Relaxed surfaces of HfZr6Ba7O21 (R-3)

Miller indices refer to the conventional cell with roughly a = 15.7 Å, c = 7.3 Å. A slab's termination, or an adsorbate's site, needn't be the most stable one. Unless it was free, the lattice is the bulk crystal's, which may come from another functional.

A (21-31) slab (21 Ba, 3 Hf, 63 O and 18 Zr atoms), relaxed in r2SCAN with the first 35 atoms held:
105
Lattice="9.3937 0 0 1.8789 13.1509 0 0 0 26.3199" pbc="T T F"
O 0.001 -0.001 12.101
Ba 2.819 0.94 12.113
O 5.639 1.879 12.112
Ba 8.454 2.818 12.112
O 1.876 3.757 12.113
Ba 4.696 4.696 12.112
O 7.514 5.637 12.124
Ba 0.94 6.575 12.112
O 3.76 7.514 12.109
Ba 6.575 8.455 12.112
O 9.394 9.393 12.112
Ba 2.818 10.332 12.112
O 5.634 11.273 12.115
Ba 8.454 12.212 12.113
O 4.698 0.002 14.216
O 7.516 0.941 14.211
O 0.938 1.879 14.211
Zr 5.637 1.885 14.212
O 3.756 2.822 14.213
Zr 1.873 3.76 14.215
O 6.58 3.768 14.213
O 9.384 4.702 14.213
O 2.818 5.636 14.213
Hf 7.515 5.636 14.213
O 5.646 6.57 14.212
Zr 3.763 7.512 14.211
O 8.45 7.504 14.212
O 1.88 8.45 14.213
O 4.699 9.393 14.215
Zr 9.393 9.387 14.213
O 7.515 10.331 14.214
Zr 5.637 11.274 14.219
O 10.332 11.27 14.21
O 3.758 12.211 14.213
Zr 1.878 13.149 14.206
O 5.663 1.863 7.916
O 1.869 3.75 7.916
O 7.514 5.649 7.922
O 3.776 7.493 7.913
O 9.396 9.402 7.915
O 5.611 11.288 7.918
O 1.887 13.143 7.931
Ba 2.806 0.929 8.056
Ba 8.455 2.808 8.055
Ba 4.697 4.707 8.056
Ba 10.326 6.573 8.056
Ba 6.573 8.448 8.056
Ba 2.814 10.356 8.054
Ba 8.461 12.222 8.056
Hf 0 0 9.969
O 7.528 0.932 9.987
O 0.937 1.865 9.984
Zr 5.641 1.877 9.954
O 3.761 2.814 9.971
Zr 1.877 3.751 9.955
O 6.579 3.756 9.979
O 9.394 4.693 9.981
O 2.817 5.631 9.976
Zr 7.516 5.636 9.964
O 5.637 6.574 9.987
Zr 3.756 7.515 9.952
O 8.46 7.516 9.981
O 1.88 8.456 9.971
O 4.698 9.392 9.975
Zr 9.394 9.4 9.954
O 7.512 10.335 9.973
Zr 5.631 11.275 9.958
O 10.339 11.282 9.985
O 3.746 12.216 9.992
O 6.579 13.149 9.981
O 5.637 1.874 16.34
O 1.88 3.758 16.341
O 7.515 5.636 16.325
O 3.76 7.519 16.34
O 9.391 9.395 16.34
O 5.637 11.272 16.341
O 1.883 13.148 16.336
Ba 2.818 0.944 16.42
Ba 8.454 2.816 16.423
Ba 4.696 4.697 16.423
Ba 0.94 6.577 16.423
Ba 6.576 8.45 16.417
Ba 2.813 10.331 16.42
Ba 8.46 12.213 16.42
O 7.519 0.935 18.35
Zr 5.635 1.869 18.32
Zr 1.881 3.76 18.321
O 6.576 3.753 18.344
O 9.394 4.697 18.347
Zr 7.513 5.634 18.308
O 5.637 6.576 18.346
Zr 3.759 7.525 18.32
O 8.453 7.514 18.345
O 1.877 8.457 18.35
O 4.703 9.405 18.35
Zr 9.385 9.397 18.32
O 7.505 10.338 18.35
Hf 5.637 11.272 18.297
O 10.334 11.271 18.349
O 3.77 12.205 18.347
Zr 1.888 13.147 18.318
O 6.572 13.138 18.348
O 0.943 1.877 18.351
O 3.759 2.816 18.352
O 2.821 5.64 18.352

A (40-41) slab (28 Ba, 4 Hf, 84 O and 24 Zr atoms), relaxed in r2SCAN with the first 59 atoms held:
140
Lattice="13.2845 0 0 3.9851 12.6727 0 0 0 29.4543" pbc="T T F"
O 4.66 5.498 12.303
O 11.29 5.502 12.303
Ba 6.643 11.837 12.304
O 13.283 11.834 12.306
Zr 2.663 6.127 12.525
O 5.313 0.42 12.745
Ba 11.955 0.418 12.744
O 7.302 6.744 12.742
O 13.951 6.754 12.742
Zr 11.958 7.382 12.959
O 1.328 1.667 13.196
Ba 7.971 1.67 13.186
O 3.325 8.009 13.186
O 9.963 8.007 13.183
Zr 7.969 8.628 13.405
Ba 3.985 2.925 13.626
O 10.628 2.925 13.626
O 5.978 9.261 13.626
O 12.62 9.261 13.626
Zr 3.987 9.894 13.846
O 6.643 4.182 14.056
Ba 13.285 4.179 14.066
O 8.631 10.513 14.065
O 15.277 10.515 14.069
Zr 13.283 11.14 14.292
O 2.658 5.429 14.506
Ba 9.3 5.432 14.507
O 4.654 11.778 14.51
O 11.289 11.768 14.509
Zr 9.292 12.395 14.726
O 9.966 0.347 14.948
O 3.31 0.351 14.949
Ba 5.313 6.685 14.948
O 11.957 6.688 14.945
Hf 1.329 0.975 15.167
O 5.976 1.602 15.386
O 12.631 1.599 15.385
O 7.97 7.934 15.389
Ba 14.613 7.938 15.386
Zr 10.634 2.228 15.607
O 1.988 2.845 15.824
O 8.638 2.855 15.825
O 3.984 9.194 15.828
Ba 10.627 9.191 15.827
Zr 6.644 3.483 16.041
O 4.65 4.107 16.265
O 11.295 4.11 16.268
Ba 6.642 10.444 16.268
O 13.284 10.44 16.278
Zr 2.655 4.729 16.488
O 7.307 5.362 16.708
O 13.949 5.362 16.708
O 9.299 11.698 16.708
Ba 15.941 11.698 16.708
Zr 11.958 5.995 16.929
O 1.329 0.283 17.138
Ba 7.971 0.28 17.148
O 3.318 6.613 17.148
O 9.964 6.616 17.151
O 3.104 6.151 7.894
O 11.206 6.986 8.647
Zr 2.459 7.709 8.733
O 13.782 8.091 8.826
O 5.529 2.303 8.981
Hf 11.803 8.747 9.126
O 3.509 9.397 9.111
O 9.796 9.41 9.075
Ba 7.962 3.142 9.374
O 6.035 10.528 9.543
Ba 4.175 4.439 9.562
Zr 8.047 10.264 9.604
O 12.573 10.665 9.739
O 10.427 4.357 9.772
Ba 12.83 5.504 9.793
Zr 4.012 11.219 9.964
O 6.662 5.492 10.127
O 15.333 11.8 10.186
O 8.638 11.932 10.282
Ba 9.304 6.653 10.434
Zr 13.302 12.425 10.417
O 7.415 0.591 10.516
O 0.741 0.404 10.61
Zr 5.347 1.261 10.607
O 2.738 7.017 10.587
O 9.947 1.67 10.968
O 3.322 1.869 10.979
Ba 5.342 8.009 11.024
O 11.885 8.229 11.026
Zr 1.349 2.274 11.311
O 7.917 9.3 11.332
O 12.71 3.036 11.375
Ba 14.525 9.321 11.445
Zr 10.647 3.549 11.545
O 6.014 2.965 11.605
O 2.001 4.269 11.693
O 4.064 10.527 11.813
O 8.621 4.186 11.923
Ba 10.628 10.702 11.901
Hf 6.668 4.859 12.066
Zr 7.948 7.205 17.383
Ba 3.962 1.536 17.522
O 12.606 7.897 17.564
O 5.994 7.983 17.585
O 10.622 1.683 17.739
Zr 3.957 8.488 17.881
O 8.67 9.122 17.95
O 15.281 9.24 18.045
O 6.719 2.75 18.078
Ba 13.213 2.937 18.207
Hf 13.248 9.683 18.227
O 2.815 3.877 18.396
Ba 9.401 4.1 18.371
O 11.308 10.363 18.45
O 4.586 10.469 18.631
O 13.825 11.722 18.734
Zr 9.247 10.925 18.787
O 11.814 5.353 18.853
O 7.207 11.444 18.939
Zr 5.319 12.404 19.026
Ba 5.163 5.457 19.141
O 6.173 0.134 19.44
O 7.967 6.683 19.364
O 12.589 0.244 19.47
Ba 14.492 6.334 19.638
Ba 10.541 7.733 19.612
Zr 10.521 0.611 19.728
O 2.235 1.363 19.713
O 4.131 7.997 19.796
Zr 6.655 1.969 19.871
Ba 6.711 8.956 20.024
O 8.717 1.802 20.084
O 13.331 9.158 20.219
Zr 2.706 3.398 20.379
O 14.129 3.86 20.433
O 5.048 2.895 20.475
O 9.443 10.003 20.538
Ba 15.797 10.165 20.532
O 3.264 5.213 20.786
Ba 11.941 11.16 21.024
O 14.331 12.224 21.341
